Relaxed point defects in MgGa2SiAs4 (I-42m)

Each is one defect in a periodic cell, named by the atoms that it adds and removes. Nearby atoms may have rearranged, and its site needn't be the most stable one. Unless it was free, the lattice is the bulk crystal's, which may come from another functional.

Ge in place of one As atom (As23Ga12GeMg6Si6, charge +1), relaxed in r2SCAN:
48
Lattice="2.8843 -8.6529 -5.5569 2.8843 8.6529 -5.5569 8.6529 -2.8843 5.5569" pbc="T T T"
Ga 8.65 -0.075 -8.373
Ga 5.865 -2.911 -8.34
Ge 6.72 0.975 -7.214
As 4.796 -0.958 -7.111
As 10.204 -1.368 -7.01
As 4.363 4.384 -6.991
As 7.146 -4.379 -6.847
Mg 3.003 -2.752 -5.674
Mg 8.569 2.784 -5.601
Si 5.752 5.695 -5.606
Si 5.759 -5.759 -5.528
Mg 8.698 -2.816 -5.513
Mg 2.911 2.885 -5.489
Si 5.837 0.089 -5.19
As 12.837 -1.315 -4.259
As 7.093 -7.117 -4.15
As 4.402 -4.369 -4.199
As 10.133 1.312 -4.21
As 7.085 4.342 -4.202
As 4.443 7.062 -4.244
As 10.218 -4.394 -4.144
As 7.169 -1.387 -4.012
As 4.368 1.391 -3.98
Ga 2.804 -5.739 -2.856
Ga 8.655 -5.761 -2.793
Ga 11.503 -2.773 -2.799
Ga 8.659 5.715 -2.822
Ga 5.749 -2.917 -2.713
Ga 2.831 -0.026 -2.688
Ga 8.686 0.013 -2.679
Ga 5.782 2.915 -2.663
As 10.032 -7.249 -1.402
As 7.28 -4.292 -1.367
As 4.222 -1.561 -1.351
As 10.018 4.22 -1.413
As 10.013 -1.533 -1.303
As 1.504 1.548 -1.346
As 7.318 1.541 -1.312
Si 8.63 -8.622 -0.076
Si 8.636 -2.911 0.025
Mg 5.75 -0.01 0.032
Si 8.692 2.904 0.034
Mg 11.518 5.75 0.006
As 10.041 -4.246 1.36
As 7.301 -1.551 1.391
As 10.019 1.55 1.444
Ga 8.636 -5.783 2.716
Ga 8.64 -0.009 2.797

Ge in place of one As atom (As63Ga32GeMg16Si16, charge -1), relaxed in r2SCAN:
128
Lattice="0 -11.5372 -11.1138 -11.5372 0 -11.1138 11.5372 0 -11.1138" pbc="T T T"
Mg 0.004 -11.535 -33.308
Ga 2.831 -11.481 -30.519
Ga 0.056 -8.706 -30.516
Ge 1.39 -10.149 -29.117
Si 0.015 -11.525 -27.804
Mg -2.858 -8.655 -27.792
As -1.36 -10.211 -26.392
As 4.427 -10.194 -26.39
As 1.348 -7.113 -26.39
Ga -2.887 -11.53 -25.003
Ga -0.01 -8.666 -25.027
Ga 5.769 -8.664 -25.012
Ga 2.874 -5.767 -25.01
As -4.241 -10.006 -23.609
As 1.533 -10.005 -23.624
As 7.297 -10.005 -23.619
As -1.533 -7.309 -23.621
As 4.233 -7.304 -23.624
As 1.533 -4.24 -23.618
Si -2.889 -8.651 -22.23
Si 2.883 -8.656 -22.234
Si 8.65 -8.668 -22.227
Si -8.643 -8.644 -22.221
Mg -5.767 -5.77 -22.228
Mg -0.002 -5.773 -22.233
Mg 5.765 -5.775 -22.226
Si 2.871 -2.888 -22.226
As -7.302 -10.012 -20.851
As -1.535 -10.005 -20.843
As 4.236 -10.004 -20.842
As 10.004 -9.983 -20.832
As -4.234 -7.304 -20.835
As 1.536 -7.304 -20.84
As 7.305 -7.304 -20.841
As -1.532 -4.234 -20.846
As 4.236 -4.235 -20.842
As 1.554 -1.537 -20.832
Ga -5.784 -8.663 -19.462
Ga -0.002 -8.653 -19.454
Ga -2.882 -5.764 -19.457
Ga -0.005 -2.864 -19.456
Ga -2.862 -0.003 -19.457
Ga 5.774 -8.653 -19.449
Ga 2.886 -5.764 -19.449
Ga 8.657 -5.774 -19.439
Ga 5.761 -2.88 -19.436
As -4.423 -10.186 -18.059
As 1.351 -10.186 -18.06
As 7.129 -10.188 -18.063
As -7.111 -7.111 -18.062
As -1.353 -7.12 -18.06
As 4.419 -7.12 -18.057
As 10.196 -7.12 -18.081
As -4.41 -4.411 -18.061
As 1.348 -4.41 -18.064
As 7.117 -4.42 -18.064
As 4.415 -1.342 -18.08
As -1.367 -1.367 -18.046
Si 5.773 -11.536 -16.675
Mg -2.886 -8.657 -16.672
Mg 2.887 -8.653 -16.669
Mg -8.632 -8.636 -16.656
Si -5.763 -5.765 -16.684
Si 0.002 -5.765 -16.675
Si 5.772 -5.767 -16.669
Si 11.529 -5.778 -16.676
Mg -8.654 -2.889 -16.671
Mg -2.885 -2.888 -16.663
Mg 2.885 -2.864 -16.678
Mg 8.651 -2.89 -16.674
Si 5.761 -0.011 -16.678
As -1.348 -10.188 -15.281
As 4.422 -10.189 -15.282
As -4.422 -7.119 -15.287
As 1.349 -7.118 -15.284
As 7.126 -7.126 -15.291
As -7.115 -4.423 -15.285
As -1.348 -4.425 -15.275
As 4.414 -4.414 -15.289
As 10.188 -4.417 -15.284
As -4.423 -1.35 -15.276
As 1.33 -1.363 -15.279
As 7.122 -1.352 -15.286
Ga 2.882 -11.534 -13.887
Ga 0.004 -8.655 -13.888
Ga 5.773 -8.65 -13.894
Ga -2.886 -5.776 -13.893
Ga 2.886 -5.766 -13.894
Ga 8.655 -5.771 -13.898
Ga -5.774 -2.885 -13.892
Ga 0.008 -2.887 -13.889
Ga 5.768 -2.884 -13.898
Ga 11.535 -2.886 -13.891
Ga 2.872 -0.012 -13.911
Ga 8.65 -0.003 -13.891
As 1.535 -10.003 -12.491
As -1.538 -7.307 -12.5
As 4.239 -7.299 -12.51
As -4.238 -4.24 -12.5
As 1.533 -4.242 -12.495
As 7.302 -4.237 -12.507
As -7.307 -1.538 -12.499
As -1.538 -1.539 -12.502
As 4.23 -1.534 -12.507
As 10.011 -1.527 -12.497
Mg 0.002 -5.777 -11.11
Si -2.885 -2.887 -11.111
Si 2.888 -2.89 -11.116
Si 8.653 -2.885 -11.12
Mg -5.774 -0.001 -11.11
Mg 0.001 -0.003 -11.122
Mg 5.768 -0.005 -11.119
As 1.526 -7.304 -9.737
As -1.536 -4.239 -9.725
As 4.236 -4.237 -9.722
As -4.238 -1.54 -9.724
As 1.536 -1.536 -9.729
As 7.307 -1.533 -9.73
Ga 2.875 -5.785 -8.35
Ga 0.003 -2.891 -8.337
Ga 5.773 -2.883 -8.343
Ga -2.891 0.001 -8.338
Ga 2.886 -0.002 -8.339
As 1.352 -4.424 -6.945
As -1.352 -1.353 -6.949
As 4.419 -1.354 -6.945
Si -0.001 -0.002 -5.559
As 1.35 -1.35 -4.168

Ge in place of one As atom (As63Ga32GeMg16Si16, atomic moments summing to 0.5 μB), relaxed in r2SCAN:
128
Lattice="0 -11.5372 -11.1138 -11.5372 0 -11.1138 11.5372 0 -11.1138" pbc="T T T"
Mg 0.006 -11.53 -33.317
Ge 1.258 -10.275 -29.254
Mg -2.878 -8.656 -27.781
As -1.386 -10.198 -26.354
As 4.392 -10.213 -26.425
As 1.322 -7.146 -26.425
Ga -0.021 -8.661 -24.997
Ga 5.746 -8.661 -25.028
Ga 2.872 -5.79 -25.026
As -4.25 -9.999 -23.601
As 1.526 -10.008 -23.615
As 7.288 -10.006 -23.629
As -1.537 -7.294 -23.609
As 4.224 -7.311 -23.627
As 1.527 -4.246 -23.628
Si -2.886 -8.651 -22.227
Si 2.878 -8.658 -22.229
Mg -5.767 -5.768 -22.226
Mg 0 -5.766 -22.22
Mg 5.76 -5.777 -22.24
As -7.285 -10.001 -20.857
As -1.537 -10.004 -20.84
As 4.23 -10.004 -20.839
As 10.004 -9.978 -20.836
As -4.226 -7.297 -20.838
As 1.534 -7.306 -20.838
As 7.292 -7.302 -20.845
As -1.527 -4.222 -20.833
As 4.234 -4.242 -20.846
As 1.557 -1.531 -20.834
Ga -5.761 -8.658 -19.466
Ga 5.764 -8.651 -19.451
Ga -2.877 -5.763 -19.451
Ga 2.884 -5.769 -19.451
Ga 8.636 -5.762 -19.455
Ga 5.772 -2.898 -19.454
Ga -8.611 -11.519 -19.426
Ga 8.661 -11.52 -19.447
Ga -0.004 -8.654 -19.45
Ga 0.013 -2.873 -19.446
As -4.418 -10.189 -18.062
As 1.349 -10.185 -18.058
As 7.117 -10.18 -18.056
As -7.118 -7.112 -18.092
As -1.352 -7.12 -18.057
As 4.415 -7.119 -18.056
As 10.159 -7.101 -18.066
As -4.419 -4.416 -18.064
As 1.354 -4.416 -18.056
As 7.114 -4.42 -18.059
As 4.433 -1.374 -18.066
As -1.332 -1.328 -18.055
Si 5.766 -11.534 -16.671
Mg -2.884 -8.657 -16.672
Mg 2.883 -8.653 -16.667
Mg -8.638 -8.639 -16.701
Si -5.774 -5.771 -16.679
Si 0.001 -5.769 -16.672
Si 5.766 -5.769 -16.668
Mg -2.88 -2.879 -16.674
Mg 2.882 -2.878 -16.668
Mg 8.65 -2.888 -16.673
Si -0.006 -0.002 -16.585
As -1.349 -10.187 -15.282
As 4.418 -10.186 -15.279
As -4.431 -7.125 -15.292
As 1.349 -7.117 -15.28
As 7.12 -7.119 -15.282
As -7.127 -4.43 -15.289
As -1.353 -4.421 -15.284
As 4.417 -4.416 -15.28
As 10.185 -4.416 -15.277
As -4.423 -1.352 -15.283
As 7.122 -1.352 -15.278
As 1.339 -1.383 -15.243
Ga 2.879 -11.534 -13.892
Ga 0.001 -8.654 -13.891
Ga 5.767 -8.65 -13.892
Ga -2.895 -5.772 -13.902
Ga 2.884 -5.768 -13.892
Ga 8.648 -5.766 -13.891
Ga -5.776 -2.891 -13.901
Ga -0.008 -2.905 -13.868
Ga 5.77 -2.885 -13.891
Ga -2.911 -0.006 -13.865
Ga 2.874 -0.017 -13.884
As 1.532 -10.002 -12.495
As -1.544 -7.301 -12.511
As 4.236 -7.298 -12.503
As -4.244 -4.241 -12.507
As 1.536 -4.246 -12.49
As 7.304 -4.23 -12.495
As -7.306 -1.54 -12.51
As -1.545 -1.543 -12.494
As 4.241 -1.533 -12.495
As 10.012 -1.523 -12.495
Si -2.896 -8.651 -11.124
Si 2.887 -8.648 -11.112
Mg -0.011 -5.77 -11.12
Si -8.653 -2.893 -11.123
Si -2.894 -2.892 -11.113
Si 2.884 -2.883 -11.114
Si 8.659 -2.876 -11.111
Mg -5.772 -0.011 -11.117
Mg -0.006 -0.007 -11.114
Mg 5.772 0.001 -11.107
As 1.533 -7.284 -9.744
As -1.542 -4.238 -9.727
As 4.24 -4.225 -9.727
As -4.239 -1.542 -9.726
As 1.533 -1.536 -9.725
As 7.313 -1.526 -9.719
Ga 2.875 -5.757 -8.356
Ga 0.013 -8.609 -8.312
Ga -0.007 -2.886 -8.34
Ga 5.77 -2.875 -8.337
Ga -2.887 -0.005 -8.341
Ga 2.881 -0.001 -8.336
As 1.345 -4.416 -6.948
As -1.354 -1.352 -6.946
As 4.414 -1.35 -6.942
Si -0.02 -5.764 -5.57
Mg 2.88 -2.885 -5.558
Si -5.764 -0.018 -5.57
Si -0.002 -0.001 -5.559
As 1.348 -1.349 -4.169
Ga -0.002 -2.88 -2.779
Ga -2.883 0.001 -2.779

C in place of one As atom (As23CGa12Mg6Si6, charge -1), relaxed in r2SCAN:
48
Lattice="2.8843 -8.6529 -5.5569 2.8843 8.6529 -5.5569 8.6529 -2.8843 5.5569" pbc="T T T"
Ga 5.757 -2.868 -8.342
Ga 8.383 0.216 -8.076
Ga 5.99 2.615 -8.08
As 10.156 -1.283 -6.954
As 4.479 4.376 -6.964
As 7.123 -4.408 -6.942
As 4.495 -1.297 -6.917
C 7.044 1.273 -6.93
Si 5.991 0.221 -5.803
Mg 8.387 2.626 -5.815
Mg 8.686 -2.874 -5.562
Si 5.782 -5.766 -5.536
Mg 2.958 -2.885 -5.52
Si 11.564 -0.012 -5.515
As 7.131 -1.278 -4.281
As 4.501 1.372 -4.281
As 10.178 -4.442 -4.164
As 10.147 1.384 -4.235
As 7.148 4.384 -4.246
As 7.034 -7.15 -4.08
As 4.4 -4.502 -4.096
As 12.933 -1.356 -4.095
As 4.438 7.158 -4.106
Ga 8.626 -5.781 -2.753
Ga 11.551 -2.92 -2.766
Ga 5.784 -2.846 -2.844
Ga 2.949 0.023 -2.848
Ga 8.649 -0.005 -2.811
Ga 5.76 2.907 -2.812
Ga 8.62 5.774 -2.798
As 10.03 -7.292 -1.351
As 7.219 -4.268 -1.385
As 9.981 -1.557 -1.399
As 4.253 -1.514 -1.406
As 1.572 1.522 -1.413
As 7.277 1.526 -1.4
As 10.001 4.236 -1.385
Si 2.879 -2.855 0.009
Si 8.615 -2.91 -0.013
Mg 0.014 -0.003 0.009
Mg 5.728 0.023 0.049
Mg 11.533 0.005 -0.02
Si 8.64 2.871 -0.006
As 10.012 -4.229 1.363
As 7.3 -1.533 1.385
As 9.997 1.526 1.382
Ga 8.666 -5.787 2.757
Ga 8.656 -0.004 2.795

C in place of one As atom (As23CGa12Mg6Si6, charge +1), loosely relaxed in r2SCAN:
48
Lattice="2.8843 -8.6529 -5.5569 2.8843 8.6529 -5.5569 8.6529 -2.8843 5.5569" pbc="T T T"
Ga 5.888 -2.907 -8.356
Ga 8.293 0.044 -8.175
Ga 5.799 2.528 -8.175
As 5.006 -0.757 -7.306
C 6.555 0.796 -7.194
As 10.107 -1.311 -7.008
As 4.457 4.336 -7
As 7.145 -4.381 -6.835
Si 5.776 -5.774 -5.498
Mg 8.718 -2.836 -5.501
Si 5.976 0.228 -5.454
Mg 2.912 2.944 -5.49
As 12.854 -1.345 -4.261
As 10.114 1.339 -4.219
As 7.102 4.352 -4.218
As 4.431 7.074 -4.248
As 10.212 -4.406 -4.122
As 7.176 -1.295 -4.137
As 4.468 1.423 -4.114
As 6.983 -7.168 -4.026
As 4.415 -4.546 -4.02
Ga 8.628 -5.766 -2.788
Ga 5.776 -2.853 -2.783
Ga 11.51 -2.768 -2.813
Ga 2.931 0.019 -2.749
Ga 8.653 0.026 -2.685
Ga 5.782 2.92 -2.679
As 9.982 -7.301 -1.416
As 7.313 -4.211 -1.404
As 4.267 -1.53 -1.377
As 1.56 1.544 -1.375
As 10.001 4.221 -1.424
As 10.034 -1.497 -1.315
As 7.284 1.543 -1.286
Si 8.601 -8.643 -0.051
Mg 5.723 -5.806 -0.118
Si 2.903 -2.927 -0.056
Si 8.66 -2.872 0.018
Si 8.681 2.909 0.039
Mg 5.707 0.014 0.117
Mg 11.419 -5.99 0.222
As 10.043 -4.199 1.388
As 7.312 -1.534 1.401
As 10.012 1.568 1.46
Ga 8.659 -5.797 2.726
Ga 5.738 -2.898 2.733
Ga 8.664 -0.014 2.803
Mg 8.647 -2.909 5.51

Se in place of one As atom (As23Ga12Mg6SeSi6, charge -1), loosely relaxed in r2SCAN:
48
Lattice="2.8843 -8.6529 -5.5569 2.8843 8.6529 -5.5569 8.6529 -2.8843 5.5569" pbc="T T T"
Mg 5.734 -0.007 -11.038
Ga 5.755 -2.912 -8.368
As 4.531 -1.252 -7.104
Se 7.1 1.324 -7.063
As 7.12 -4.417 -6.97
As 10.199 -1.313 -6.961
As 4.444 4.411 -6.949
Si 5.775 -5.754 -5.572
Mg 8.636 -2.859 -5.601
Mg 2.999 -2.731 -5.601
Mg 2.911 2.837 -5.59
Mg 8.586 2.793 -5.627
Si 4.949 -0.852 -4.75
As 7.174 -7.082 -4.22
As 4.471 -4.366 -4.221
As 10.175 -4.403 -4.22
As 10.176 1.353 -4.181
As 7.134 4.394 -4.196
As 4.446 7.105 -4.174
As 7.165 -1.386 -4.127
As 12.857 -1.313 -4.149
As 4.39 1.354 -4.128
Ga 5.833 -8.601 -2.853
Ga 2.943 -5.695 -2.857
Ga 8.687 -5.752 -2.77
Ga 11.51 -2.896 -2.786
Ga 8.675 -0.019 -2.768
Ga 5.766 2.875 -2.783
Ga 5.851 -2.919 -2.74
Ga 2.829 0.073 -2.731
As 10.056 -7.235 -1.361
As 9.99 -1.573 -1.37
As 4.234 -1.536 -1.431
As 7.314 1.53 -1.404
As 10.012 4.239 -1.376
As 7.309 -4.305 -1.326
As 1.463 1.551 -1.319
Si 8.678 -8.607 -0.012
Si 2.921 -2.865 -0.01
Si 8.633 -2.907 0.036
Mg 5.768 -0.022 -0.041
Si 8.653 2.876 -0.008
As 10.016 1.5 1.34
As 10 -4.213 1.403
As 7.299 -1.519 1.39
Ga 8.662 -5.764 2.769
Ga 5.772 -2.89 2.762
Ga 8.648 0.027 2.8

Se in place of one As atom (As63Ga32Mg16SeSi16, charge +1), relaxed in r2SCAN:
128
Lattice="0 -11.5372 -11.1138 -11.5372 0 -11.1138 11.5372 0 -11.1138" pbc="T T T"
Se 1.3 -10.234 -29.208
Mg 2.875 -8.662 -27.798
As -1.352 -10.17 -26.38
As 4.407 -10.187 -26.405
As 1.348 -7.13 -26.407
Ga 2.892 -11.525 -24.986
Ga 0.008 -8.641 -24.986
As -4.235 -9.998 -23.613
As 1.53 -10.003 -23.603
As 7.298 -10.003 -23.618
As -1.534 -7.293 -23.609
As 4.234 -7.3 -23.612
As 1.532 -4.238 -23.618
Mg 5.771 -11.532 -22.219
Si -2.88 -8.652 -22.224
Si 2.885 -8.65 -22.222
Mg -5.767 -5.767 -22.222
Mg 0.005 -5.767 -22.219
Si -2.882 -2.88 -22.221
As -7.29 -9.977 -20.837
As -1.534 -10.001 -20.833
As 4.232 -10.002 -20.835
As 9.998 -10.015 -20.848
As -4.227 -7.297 -20.838
As 1.535 -7.304 -20.834
As 7.299 -7.305 -20.836
As -1.533 -4.232 -20.833
As 4.232 -4.237 -20.837
As 1.522 -1.538 -20.846
Ga 2.883 -11.534 -19.445
Ga 8.631 -11.527 -19.44
Ga 0.001 -8.652 -19.445
Ga 5.76 -8.651 -19.45
Ga -5.746 -8.636 -19.434
Ga -2.881 -5.767 -19.442
Ga 2.885 -5.773 -19.45
Ga 0.007 -2.903 -19.439
As -4.412 -10.185 -18.056
As 1.35 -10.184 -18.055
As 7.108 -10.18 -18.052
As -7.126 -7.122 -18.056
As -1.35 -7.119 -18.054
As 4.415 -7.119 -18.055
As -4.422 -4.418 -18.057
As 1.354 -4.425 -18.052
As 7.119 -4.416 -18.051
As -1.343 -1.34 -18.069
As 10.162 -7.104 -18.03
As 4.431 -1.371 -18.03
Si -5.757 -11.528 -16.664
Si 0.001 -11.535 -16.669
Mg 2.884 -8.654 -16.667
Mg 8.63 -8.657 -16.659
Mg -2.881 -8.65 -16.664
Si -5.77 -5.768 -16.662
Si -0.002 -5.771 -16.665
Si 5.765 -5.769 -16.669
Mg -8.651 -2.882 -16.666
Mg -2.885 -2.885 -16.669
Mg 2.88 -2.906 -16.659
Si -0.046 -0.043 -16.608
As -1.35 -10.187 -15.281
As 4.418 -10.186 -15.277
As -4.42 -7.119 -15.279
As 1.351 -7.119 -15.279
As 7.114 -7.112 -15.272
As -7.12 -4.419 -15.278
As -1.351 -4.416 -15.283
As 4.425 -4.421 -15.271
As 10.188 -4.418 -15.275
As -4.417 -1.35 -15.284
As 1.366 -1.35 -15.268
As 7.118 -1.349 -15.277
Ga -2.883 -11.533 -13.892
Ga 5.766 -8.653 -13.892
Ga -5.777 -8.646 -13.895
Ga -0.006 -8.648 -13.898
Ga -8.649 -5.775 -13.895
Ga -2.888 -5.763 -13.893
Ga 2.881 -5.768 -13.892
Ga 8.651 -5.764 -13.887
Ga -5.765 -2.885 -13.893
Ga -0.011 -2.891 -13.884
Ga 5.771 -2.883 -13.886
Ga -2.895 -0.009 -13.883
As 1.529 -10.005 -12.512
As -1.535 -7.298 -12.503
As 4.234 -7.3 -12.496
As -4.236 -4.233 -12.5
As 1.536 -4.233 -12.5
As 7.303 -4.232 -12.492
As -7.301 -1.532 -12.503
As -1.532 -1.529 -12.496
As 4.24 -1.53 -12.495
As 10.001 -1.533 -12.502
Si 2.876 -8.66 -11.13
Si -2.892 -8.643 -11.122
Mg -5.767 -5.767 -11.115
Mg -0.005 -5.76 -11.118
Si -8.645 -2.891 -11.121
Si -2.886 -2.884 -11.114
Si 2.882 -2.877 -11.11
Mg -5.76 -0.005 -11.117
Mg 0 0 -11.101
As 1.558 -7.289 -9.723
As -1.535 -4.231 -9.724
As 4.239 -4.226 -9.727
As -4.231 -1.533 -9.721
As 1.535 -1.533 -9.718
As 7.305 -1.532 -9.718
Ga -0.088 -8.538 -8.421
Ga -8.542 -0.083 -8.418
Ga -2.899 -5.757 -8.348
Ga 2.898 -5.743 -8.323
Ga -5.76 -2.896 -8.345
Ga -0.005 -2.878 -8.334
Ga 5.767 -2.879 -8.328
Ga -2.879 -0.001 -8.333
As 1.348 -4.41 -6.944
As -1.352 -1.35 -6.938
As 4.415 -1.349 -6.941
Si 0.006 -5.756 -5.55
Mg -2.882 -2.882 -5.552
Si 5.764 -0.001 -5.552
As 1.35 -1.35 -4.168
Ga 0.003 -2.88 -2.779
Ga 2.885 -0.004 -2.783
Mg 0.002 0.001 -0.02

Se in place of one As atom (As23Ga12Mg6SeSi6, atomic moments summing to 0.4 μB), relaxed in HSE06:
48
Lattice="2.8843 -8.6529 -5.5569 2.8843 8.6529 -5.5569 8.6529 -2.8843 5.5569" pbc="T T T"
Ga 5.769 -2.885 -8.316
Se 7.026 1.257 -6.991
As 7.11 -4.426 -6.936
As 4.408 -1.362 -6.924
As 10.21 -1.401 -6.936
As 4.377 4.418 -6.928
Si 5.759 -5.778 -5.564
Si 11.535 -0.015 -5.558
Mg 8.602 2.819 -5.604
Mg 8.639 -2.896 -5.538
Si 5.699 -0.058 -5.453
Si 5.752 5.752 -5.546
As 7.15 -7.112 -4.22
As 4.434 -4.402 -4.196
As 10.201 -4.413 -4.158
As 12.882 -1.352 -4.164
As 10.169 1.331 -4.189
As 7.102 4.377 -4.189
As 4.433 7.115 -4.155
As 7.116 -1.361 -4.131
As 4.401 1.34 -4.115
Ga 5.91 -8.709 -2.827
Ga 8.661 -5.767 -2.782
Ga 2.82 -5.65 -2.831
Ga 2.852 -0.018 -2.752
Ga 8.662 0.004 -2.752
Ga 11.511 2.875 -2.772
Ga 8.652 5.73 -2.785
Ga 5.77 -2.9 -2.748
Ga 11.538 -2.875 -2.748
Ga 5.777 2.875 -2.736
As 9.981 -7.326 -1.405
As 7.296 -4.276 -1.379
As 4.205 -1.568 -1.393
As 9.981 -1.559 -1.372
As 1.51 1.529 -1.377
As 7.312 1.522 -1.363
As 9.99 4.213 -1.388
Mg 11.507 -5.79 -0.008
Si 8.635 -2.912 0.017
Mg 5.763 -0.043 -0.024
Mg 11.522 -0.034 0.02
Si 8.655 2.881 0.021
Mg 11.525 5.747 0.009
As 9.986 -4.258 1.389
As 7.292 -1.555 1.385
As 10 1.528 1.399
Ga 8.644 -0.011 2.783

Se in place of one As atom (As23Ga12Mg6SeSi6, charge -1), relaxed in HSE06:
48
Lattice="2.8843 -8.6529 -5.5569 2.8843 8.6529 -5.5569 8.6529 -2.8843 5.5569" pbc="T T T"
Mg 5.735 -0.01 -11.036
Ga 5.752 -2.909 -8.377
As 4.529 -1.255 -7.101
As 7.11 -4.414 -6.969
As 10.196 -1.302 -6.958
Se 7.078 1.303 -7.044
As 4.461 4.403 -6.95
Si 5.774 -5.751 -5.565
Mg 8.633 -2.858 -5.599
Mg 3.001 -2.727 -5.599
Mg 2.916 2.837 -5.588
Mg 8.582 2.791 -5.636
Si 4.952 -0.84 -4.764
As 7.178 -7.087 -4.233
As 4.47 -4.358 -4.226
As 10.175 -4.404 -4.223
As 10.172 1.355 -4.187
As 7.127 4.39 -4.2
As 4.455 7.106 -4.17
As 7.157 -1.382 -4.129
As 12.859 -1.309 -4.149
As 4.394 1.355 -4.12
Ga 2.961 -5.709 -2.858
Ga 5.825 -8.584 -2.849
Ga 8.68 -5.751 -2.774
Ga 11.514 -2.896 -2.791
Ga 8.672 -0.019 -2.771
Ga 5.768 2.877 -2.773
Ga 5.848 -2.917 -2.742
Ga 2.829 0.073 -2.729
As 10.049 -7.235 -1.361
As 9.992 -1.573 -1.371
As 4.227 -1.542 -1.435
As 7.323 1.532 -1.397
As 10.013 4.237 -1.384
As 7.315 -4.302 -1.316
As 1.467 1.554 -1.308
Si 8.678 -8.604 -0.011
Si 2.922 -2.866 -0.01
Si 8.64 -2.904 0.039
Mg 5.773 -0.028 -0.05
Si 8.658 2.883 -0.007
As 10.009 1.496 1.335
As 10.003 -4.216 1.403
As 7.3 -1.522 1.391
Ga 8.667 -5.773 2.769
Ga 5.762 -2.888 2.764
Ga 8.647 0.025 2.804
